Relaxed structures: P-4m2 InGaAs2(001) [zincblende (100)] on P4/nmm LaOBr(001)

2 cells of InGaAs2(001) on 2 of LaOBr(001), with [110] along [110]; the film is strained by +0.4% and +0.4% in the plane and −0.4% along its normal. The learned potential PET-MAD placed the film on the substrate, for up to three pairs of terminations. DFT then relaxed up to 6 Å on each side of the interface, with the rest of the substrate held and the rest of the film rigid, and the same atoms of each slab alone.

The interface (16 As, 12 Br, 8 Ga, 8 In, 12 La and 12 O atoms), relaxed in r2SCAN+rVV10:
68
Lattice="4.1433 4.1433 0 -4.1433 4.1433 0 0 0 57.6" pbc="T T F"
Br -2.073 4.146 6.946
Br 2.07 4.146 6.946
La 0.003 2.072 8.534
La 0.003 6.215 8.534
O -2.067 2.072 9.729
O -4.136 4.145 9.731
O 0.007 4.145 9.731
O -2.067 6.216 9.729
La -2.071 4.146 10.931
La 2.073 4.146 10.931
Br 0 2.072 12.423
Br 0 6.215 12.423
Br -2.072 4.143 14.448
Br 2.072 4.143 14.448
La 0 2.072 15.942
La 0 6.215 15.942
O 0 0 17.136
O -2.072 2.072 17.136
O 2.072 2.072 17.136
O 0 4.143 17.136
La -2.072 4.143 18.331
La 2.072 4.143 18.331
Br 0 2.072 19.824
Br 0 6.215 19.824
Br -2.072 4.143 21.849
Br 2.072 4.143 21.849
La 0 2.072 23.339
La 0.002 6.215 23.34
O -2.07 2.072 24.523
O -4.142 4.144 24.533
O 0.001 4.143 24.533
O -2.07 6.215 24.549
La -2.07 4.143 25.73
La 2.073 4.144 25.73
Br -0.041 2.072 27.216
Br 0.046 6.215 27.216
Ga -2.067 2.072 29.404
As 2.076 3.911 29.577
As -2.068 4.377 29.577
In -4.139 4.144 31.233
In 0.004 4.144 31.233
As 0.001 2.072 32.835
As 0.008 6.216 32.835
Ga -2.067 2.073 34.186
Ga -2.067 6.216 34.186
As -2.067 4.144 35.544
As 2.076 4.144 35.544
In -4.139 4.144 37.14
In 0.005 4.144 37.14
As 0.005 2.073 38.736
As 0.005 6.216 38.736
Ga -2.067 2.073 40.093
Ga -2.067 6.216 40.093
As -2.067 4.144 41.451
As 2.076 4.144 41.451
In -4.139 4.144 43.047
In 0.005 4.144 43.047
As 0.005 2.073 44.643
As 0.005 6.216 44.643
Ga -2.067 2.073 46.001
Ga -2.067 6.216 46.001
As -2.069 4.141 47.349
As 2.073 4.149 47.35
In 0.004 0.004 48.961
In 0.002 4.146 48.962
As -0.22 2.075 50.644
As 0.231 6.218 50.645
Ga 2.077 2.079 50.681

The strained slab of P-4m2 InGaAs2(001) [zincblende (100)] alone (16 As, 8 Ga and 8 In atoms), relaxed in r2SCAN+rVV10:
32
Lattice="4.1433 4.1433 0 -4.1433 4.1433 0 0 0 34.56" pbc="T T F"
Ga -2.063 2.073 6.675
As 2.08 3.926 6.716
As -2.064 4.364 6.715
In -4.135 4.145 8.413
In 0.008 4.145 8.413
As 0.011 2.074 10.019
As 0.005 6.217 10.019
Ga -2.064 2.077 11.371
Ga -2.064 6.22 11.371
As -2.064 4.149 12.729
As 2.079 4.149 12.729
In -4.136 4.149 14.325
In 0.008 4.149 14.325
As 0.008 2.077 15.92
As 0.008 6.22 15.92
Ga -2.064 2.077 17.278
Ga -2.064 6.22 17.278
As -2.064 4.149 18.636
As 2.079 4.149 18.636
In -4.136 4.149 20.232
In 0.008 4.149 20.232
As 0.008 2.077 21.828
As 0.008 6.22 21.828
Ga -2.064 2.077 23.186
Ga -2.064 6.22 23.186
As -2.066 4.145 24.533
As 2.076 4.154 24.535
In 0.007 0.008 26.146
In 0.005 4.15 26.146
As -0.217 2.08 27.829
As 0.234 6.222 27.83
Ga 2.08 2.083 27.865

The interface (16 As, 12 Br, 8 Ga, 8 In, 12 La and 12 O atoms), relaxed in r2SCAN+rVV10:
68
Lattice="4.1433 4.1433 0 -4.1433 4.1433 0 0 0 57.6" pbc="T T F"
Br -2.073 4.146 6.928
Br 2.07 4.146 6.928
La 0.003 2.072 8.517
La 0.003 6.215 8.517
O -2.067 2.072 9.711
O -4.136 4.145 9.713
O 0.007 4.145 9.713
O -2.067 6.216 9.711
La -2.071 4.146 10.914
La 2.073 4.146 10.914
Br 0 2.072 12.406
Br 0 6.215 12.406
Br -2.072 4.143 14.431
Br 2.072 4.143 14.431
La 0 2.072 15.924
La 0 6.215 15.924
O 0 0 17.119
O -2.072 2.072 17.119
O 2.072 2.072 17.119
O 0 4.143 17.119
La -2.072 4.143 18.313
La 2.072 4.143 18.313
Br 0 2.072 19.807
Br 0 6.215 19.807
Br -2.072 4.143 21.832
Br 2.072 4.143 21.832
La 0.002 2.071 23.328
La 0 6.214 23.328
O -2.071 2.071 24.533
O -4.142 4.143 24.52
O 0.001 4.143 24.52
O -2.07 6.214 24.511
La -2.07 4.143 25.719
La 2.073 4.142 25.719
Br 0.032 2.071 27.201
Br -0.028 6.214 27.201
In -2.069 6.213 29.508
As -2.069 3.75 29.803
As 2.075 4.532 29.805
Ga -4.139 4.141 31.238
Ga 0.003 4.141 31.238
As 0.019 2.069 32.622
As -0.012 6.213 32.623
In -2.068 2.069 34.212
In -2.068 6.212 34.212
As -2.068 4.14 35.808
As 2.075 4.14 35.808
Ga -4.14 4.14 37.166
Ga 0.004 4.14 37.166
As 0.003 2.069 38.524
As 0.003 6.212 38.524
In -2.068 2.069 40.12
In -2.068 6.212 40.12
As -2.068 4.14 41.716
As 2.075 4.14 41.716
Ga -4.14 4.14 43.073
Ga 0.004 4.14 43.073
As 0.003 2.069 44.431
As 0.003 6.212 44.431
In -2.068 2.069 46.027
In -2.068 6.212 46.027
As -2.066 4.125 47.614
As 2.077 4.153 47.616
Ga -4.137 4.148 49.005
Ga 0.003 4.142 49.007
As -0.393 6.219 50.445
As 0.403 2.075 50.455
In 2.077 6.201 50.698

The strained slab of P-4m2 InGaAs2(001) [zincblende (100)] alone (16 As, 8 Ga and 8 In atoms), relaxed in r2SCAN+rVV10:
32
Lattice="4.1433 4.1433 0 -4.1433 4.1433 0 0 0 34.56" pbc="T T F"
In -2.066 6.21 6.631
As -2.066 3.75 6.946
As 2.078 4.527 6.944
Ga -4.138 4.138 8.395
Ga 0.006 4.138 8.395
As 0.015 2.066 9.78
As -0.004 6.209 9.78
In -2.066 2.066 11.37
In -2.066 6.209 11.37
As -2.066 4.137 12.966
As 2.077 4.137 12.966
Ga -4.138 4.137 14.323
Ga 0.005 4.137 14.323
As 0.005 2.066 15.681
As 0.005 6.209 15.681
In -2.066 2.066 17.277
In -2.066 6.209 17.277
As -2.066 4.137 18.873
As 2.077 4.137 18.873
Ga -4.138 4.137 20.231
Ga 0.005 4.137 20.231
As 0.005 2.066 21.589
As 0.005 6.209 21.589
In -2.066 2.066 23.184
In -2.066 6.209 23.184
As -2.064 4.122 24.772
As 2.079 4.15 24.773
Ga -4.136 4.145 26.163
Ga 0.005 4.139 26.165
As 0.405 2.072 27.612
As -0.392 6.216 27.602
In 2.079 6.197 27.855
